Relaxed surfaces of HfScPb2Ni2 (P-4m2)

Miller indices refer to the conventional cell with roughly a = 4.4 Å, c = 6.2 Å. A slab's termination, or an adsorbate's site, needn't be the most stable one. Unless it was free, the lattice is the bulk crystal's, which may come from another functional.

A (001) slab (4 Hf, 8 Ni, 8 Pb and 4 Sc atoms), relaxed in RPBE with the first 17 atoms held:
24
Lattice="6.3075 0 0 0 6.3075 0 0 0 27.6125" pbc="T T F"
Ni 4.731 1.577 6.416
Pb 0.189 3.343 7.542
Pb 2.964 6.118 7.542
Hf 6.124 0.183 7.971
Hf 3.337 2.971 7.971
Ni 1.577 1.577 9.311
Ni 4.731 4.731 9.311
Pb 0 0 10.934
Sc 3.154 0 10.934
Sc 0 3.154 10.934
Pb 3.154 3.154 10.934
Ni 4.731 1.577 12.556
Ni 1.577 4.731 12.556
Hf 0 0 14.087
Pb 3.154 0 14.087
Pb 0 3.154 14.087
Hf 3.154 3.154 14.087
Ni 1.577 1.577 15.649
Ni 4.731 4.731 15.649
Sc 0.16 3.313 17.104
Sc 2.994 6.148 17.104
Pb 6.161 0.146 17.36
Pb 3.3 3.007 17.36
Ni 1.577 4.731 18.596

A (001) slab with C added as an adsorbate (1 C, 4 Hf, 8 Ni, 8 Pb and 4 Sc atoms), relaxed in RPBE with the first 17 atoms held:
25
Lattice="6.3075 0 0 0 6.3075 0 0 0 27.6125" pbc="T T F"
Ni 1.577 4.731 6.531
Pb 6.162 0.146 7.767
Pb 3.3 3.008 7.767
Sc 0.158 3.312 8.018
Sc 2.995 6.149 8.018
Ni 1.577 1.577 9.495
Ni 4.731 4.731 9.495
Hf 0 0 11.026
Pb 3.154 0 11.026
Pb 0 3.154 11.026
Hf 3.154 3.154 11.026
Ni 4.731 1.577 12.556
Ni 1.577 4.731 12.556
Pb 0 0 14.179
Sc 3.154 0 14.179
Sc 0 3.154 14.179
Pb 3.154 3.154 14.179
Ni 1.577 1.576 15.845
Ni 4.731 4.731 15.844
Hf 3.031 3.276 17.281
Hf 0.123 6.184 17.282
Pb 3.241 0.086 17.366
Pb 6.221 3.067 17.366
C 1.577 4.73 17.952
Ni 4.727 1.58 18.862

A (001) slab with C added as an adsorbate (1 C, 4 Hf, 8 Ni, 8 Pb and 4 Sc atoms), relaxed in RPBE with the first 17 atoms held:
25
Lattice="6.3075 0 0 0 6.3075 0 0 0 27.6125" pbc="T T F"
Ni 1.577 4.731 6.531
Pb 6.162 0.146 7.767
Pb 3.3 3.008 7.767
Sc 0.158 3.312 8.018
Sc 2.995 6.149 8.018
Ni 1.577 1.577 9.495
Ni 4.731 4.731 9.495
Hf 0 0 11.026
Pb 3.154 0 11.026
Pb 0 3.154 11.026
Hf 3.154 3.154 11.026
Ni 4.731 1.577 12.556
Ni 1.577 4.731 12.556
Pb 0 0 14.179
Sc 3.154 0 14.179
Sc 0 3.154 14.179
Pb 3.154 3.154 14.179
Ni 1.602 1.571 15.862
Ni 4.725 4.756 15.862
Hf 6.074 0.301 17.213
Hf 3.455 2.92 17.213
Pb 0.337 3.49 17.401
Pb 2.811 5.965 17.433
C 5.032 1.878 18.169
Ni 4.058 0.904 19.311

A (001) slab with C added as an adsorbate (1 C, 4 Hf, 8 Ni, 8 Pb and 4 Sc atoms), relaxed in RPBE with the first 17 atoms held:
25
Lattice="6.3075 0 0 0 6.3075 0 0 0 27.6125" pbc="T T F"
Ni 1.577 4.731 6.531
Pb 6.162 0.146 7.767
Pb 3.3 3.008 7.767
Sc 0.158 3.312 8.018
Sc 2.995 6.149 8.018
Ni 1.577 1.577 9.495
Ni 4.731 4.731 9.495
Hf 0 0 11.026
Pb 3.154 0 11.026
Pb 0 3.154 11.026
Hf 3.154 3.154 11.026
Ni 4.731 1.577 12.556
Ni 1.577 4.731 12.556
Pb 0 0 14.179
Sc 3.154 0 14.179
Sc 0 3.154 14.179
Pb 3.154 3.154 14.179
Ni 1.593 1.56 15.867
Ni 4.747 4.714 15.867
Hf 6.11 0.198 17.211
Hf 3.43 2.877 17.214
Pb 0.282 3.376 17.478
Pb 2.931 6.026 17.478
C 4.831 1.476 18.276
Ni 3.977 2.331 19.581

A (001) slab (4 Hf, 8 Ni, 8 Pb and 4 Sc atoms), relaxed in RPBE with the first 17 atoms held:
24
Lattice="6.3075 0 0 0 6.3075 0 0 0 27.6125" pbc="T T F"
Ni 1.577 4.731 6.531
Pb 6.162 0.146 7.767
Pb 3.3 3.008 7.767
Sc 0.158 3.312 8.018
Sc 2.995 6.149 8.018
Ni 1.577 1.577 9.495
Ni 4.731 4.731 9.495
Hf 0 0 11.026
Pb 3.154 0 11.026
Pb 0 3.154 11.026
Hf 3.154 3.154 11.026
Ni 4.731 1.577 12.556
Ni 1.577 4.731 12.556
Pb 0 0 14.179
Sc 3.154 0 14.179
Sc 0 3.154 14.179
Pb 3.154 3.154 14.179
Ni 1.577 1.577 15.842
Ni 4.731 4.731 15.842
Hf 6.129 0.178 17.152
Hf 3.332 2.976 17.152
Pb 0.182 3.335 17.604
Pb 2.972 6.126 17.604
Ni 4.731 1.577 18.708
